Relaxed structures from a DFT study of these cases:
- tetrakis(dimethylamido)hafnium adsorbed on a full inhibitor layer of 2,2,6,6-tetramethyl-3,5-heptanedione (enol) (bound by Hthd + OH* → C11H19O2* + H2O; 1.7 per nm²) on amorphous HfO2 with 6.7 OH per nm²
- the reaction Hf(NMe2)4 → HfC8H24N4(H)* (in which the surface's O-H bond parts, with what it took from the surface in brackets; Hf(NMe2)4 = tetrakis(dimethylamido)hafnium) at a full inhibitor layer of 2,2,6,6-tetramethyl-3,5-heptanedione (enol) (bound by Hthd + OH* → C11H19O2* + H2O; 1.7 per nm²) on amorphous HfO2 with 6.7 OH per nm²
- the reaction O-H* + Hf(NMe2)4 → O-Hf(NMe2)3* + HNMe2 (Hf(NMe2)4 = tetrakis(dimethylamido)hafnium) at a full inhibitor layer of 2,2,6,6-tetramethyl-3,5-heptanedione (enol) (bound by Hthd + OH* → C11H19O2* + H2O; 1.7 per nm²) on amorphous HfO2 with 6.7 OH per nm²
- tetrakis(dimethylamido)hafnium adsorbed on a full inhibitor layer of 2,2,6,6-tetramethyl-3,5-heptanedione (enol) (bound by Hthd + OH* → C11H19O2* + H2O; 1.7 per nm²), less one molecule per cell, on amorphous HfO2 with 6.7 OH per nm²
- the reaction Hf(NMe2)4 → HfC8H24N4(H)* (in which the surface's O-H bond parts, with what it took from the surface in brackets; Hf(NMe2)4 = tetrakis(dimethylamido)hafnium) at a full inhibitor layer of 2,2,6,6-tetramethyl-3,5-heptanedione (enol) (bound by Hthd + OH* → C11H19O2* + H2O; 1.7 per nm²), less one molecule per cell, on amorphous HfO2 with 6.7 OH per nm²
- the reaction Hf(NMe2)4 → Hf(NMe2)4* (between the inhibitors; Hf(NMe2)4 = tetrakis(dimethylamido)hafnium) at a full inhibitor layer of 2,2,6,6-tetramethyl-3,5-heptanedione (enol) (bound by Hthd + OH* → C11H19O2* + H2O; 1.7 per nm²), less one molecule per cell, on amorphous HfO2 with 6.7 OH per nm²
- the reaction O-H* + Hf(NMe2)4 → O-Hf(NMe2)3* + HNMe2 (Hf(NMe2)4 = tetrakis(dimethylamido)hafnium) at a full inhibitor layer of 2,2,6,6-tetramethyl-3,5-heptanedione (enol) (bound by Hthd + OH* → C11H19O2* + H2O; 1.7 per nm²), less one molecule per cell, on amorphous HfO2 with 6.7 OH per nm²
- the reaction [C11H19O2]* + Hf(NMe2)4 → NMe2* + [C11H19O2]Hf(NMe2)3* (Hf(NMe2)4 = tetrakis(dimethylamido)hafnium) at a full inhibitor layer of 2,2,6,6-tetramethyl-3,5-heptanedione (enol) (bound by Hthd + OH* → C11H19O2* + H2O; 1.7 per nm²), less one molecule per cell, on amorphous HfO2 with 6.7 OH per nm²

They can include metastable forms and reference structures, such as a clean host or a free molecule. Learned potentials proposed many of the starting structures, and made any amorphous part.

A slab (C19H56Hf29N4O64), relaxed in r2SCAN+rVV10 with the first 49 atoms held:
172
Lattice="11.0452 0 0 -0.3012 10.8186 0 0 0 30" pbc="T T F"
H 3.936 6.808 6
O 4.147 7.473 6.655
H 0.503 1.544 7.021
H 2.618 3.776 7.005
O 1.034 0.885 7.479
O 1.971 3.436 7.627
H 6.892 8.544 7.691
O 1.544 9.102 7.87
O 9.528 8.735 8.066
Hf 3.057 7.979 8.209
H 4.377 10.627 8.22
O 2.018 6.307 8.3
O 4.565 9.685 8.312
O 6.901 8.257 8.61
Hf -0.088 9.996 8.559
O 10.165 4.413 8.75
Hf 2.333 1.742 8.914
O 4.261 1.958 8.916
Hf 1.026 4.792 8.981
H 6.879 6.044 8.958
O 9.872 0.572 9.287
O 6.962 5.309 9.578
O 7.571 2.533 9.751
Hf 8.725 8.243 9.782
O 1.72 0.124 9.932
Hf 5.617 9.168 10.042
O 1.548 3.061 10.13
Hf 8.717 4.309 10.109
O 3.958 7.954 10.117
Hf 5.618 2.347 10.356
O 9.403 6.454 10.389
O 10.53 9.066 10.431
O 5.564 0.263 10.567
Hf 8.797 1.012 10.78
O 7.66 9.826 10.836
O 0.983 5.385 10.872
O 5.046 4.194 10.951
O 6.887 7.56 10.973
O 9.74 2.813 11.216
Hf 6.206 5.764 11.69
O 1.466 8.172 11.661
Hf 0.733 10.249 11.7
Hf -0.152 6.857 11.828
Hf 0.517 3.438 11.92
O 7.726 4.499 11.956
O 4.279 2.079 12.061
O 6.846 1.814 12.203
Hf 3.387 7.977 12.179
O 5.192 9.052 12.168
O 9.966 0.178 12.262
O 0.999 1.496 12.356
O 4.175 6.134 12.358
Hf 5.159 0.309 12.646
O 10.292 5.045 12.617
O 2.783 10.192 12.569
Hf 7.382 8.705 12.745
Hf 4.042 3.939 12.806
O 9.413 8.102 12.798
O 2.063 4.072 13.155
O 6.759 6.905 13.471
O 6.694 10.472 13.493
Hf 7.448 3.168 13.61
O 5.794 4.362 13.617
O 0.438 9.903 13.734
O 0.4 6.867 13.935
Hf 10.758 1.063 13.991
O -0.05 3.15 14.211
O 2.996 8.098 14.233
O 8.835 1.761 14.302
O 4.466 0.085 14.556
O 3.851 2.752 14.626
Hf 10.25 5.149 14.608
Hf 10.14 8.615 14.75
Hf 2.255 10.094 14.747
O 7.94 8.777 14.837
O 8.295 4.713 14.85
O 6.483 1.926 15.029
H 5.713 5.014 15.047
O 1.546 1.206 15.066
Hf 1.892 3.314 15.069
Hf 7.847 0.183 15.161
O 3.204 5.142 15.309
Hf 7.454 6.734 15.379
Hf 1.931 6.84 15.379
O 9.59 10.538 15.393
O 9.494 6.851 15.633
O 0.788 4.995 15.861
O 5.832 5.486 15.937
O 0.987 8.617 15.888
Hf 4.73 1.544 15.955
O 6.447 0.086 16.716
O 3.063 10.773 16.695
O 2.971 2.966 16.957
Hf 4.159 4.906 17.039
O 3.231 6.914 17.049
O 6.834 7.719 17.022
H 5.984 10.009 17.051
H 0.383 0.862 17.181
H 6.338 3.349 17.19
H 2.677 0.135 17.345
O 5.399 3.156 17.293
H 6.278 7.184 17.601
H 3.287 7.586 17.733
H 10.05 1.766 17.826
H 2.556 2.841 17.82
C 0.004 1.368 18.078
H 10.151 9.56 18.148
H 0.64 2.235 18.289
H 0.294 5.003 18.263
H 0.877 7.514 18.603
O 2.784 4.837 18.698
O 5.299 5.812 18.67
H 8.785 10.538 18.712
H 4.263 1.186 19.021
C 9.796 10.188 18.977
N 10.989 0.485 19.228
H 7.677 6.694 19.174
C 0.203 4.925 19.347
H 6.212 8.734 19.27
H 2.928 10.66 19.541
H 0.427 3.899 19.646
H 10.215 5.138 19.63
C 2.578 5.689 19.623
C 0.746 7.339 19.674
C 4.948 6.361 19.77
C 3.767 0.733 19.893
H 10.733 7.487 19.901
H 9.707 9.555 19.864
C 1.133 5.9 20.066
C 3.616 6.431 20.198
C 7.425 6.455 20.207
H 1.317 8.09 20.225
H 4.164 3.323 20.312
H 7.464 5.37 20.332
C 6.013 8.524 20.323
H 4.57 0.382 20.561
N 2.877 1.662 20.564
H 9.371 2.608 20.625
C 6.055 7.01 20.604
H 5.044 8.947 20.595
Hf 1.007 0.907 20.912
H 8.187 6.901 20.853
H 6.784 9.024 20.916
C 3.615 2.786 21.098
H 3.388 7.044 21.057
H 2.942 3.497 21.579
C 0.976 5.713 21.58
C 9.621 2.779 21.673
H 4.356 2.459 21.846
H 9.606 3.864 21.853
H 1.143 4.671 21.857
H -0.046 5.973 21.869
N 10.911 2.204 21.987
C 5.829 6.762 22.101
N 0.942 10.101 22.119
H 1.654 6.344 22.156
H 8.822 2.339 22.291
H 5.767 5.693 22.319
H 3.031 10.015 22.258
H 9.893 10.011 22.297
H 10.699 8.437 22.387
H 4.919 7.238 22.47
H 2.221 8.454 22.472
H 6.668 7.177 22.663
C -0.255 9.498 22.665
C 2.145 9.533 22.676
C 0.215 2.402 23.381
H 1.185 1.944 23.609
H 0.287 3.469 23.637
H 2.182 9.649 23.771
H 10.769 9.555 23.764
H 10.516 1.954 24.058
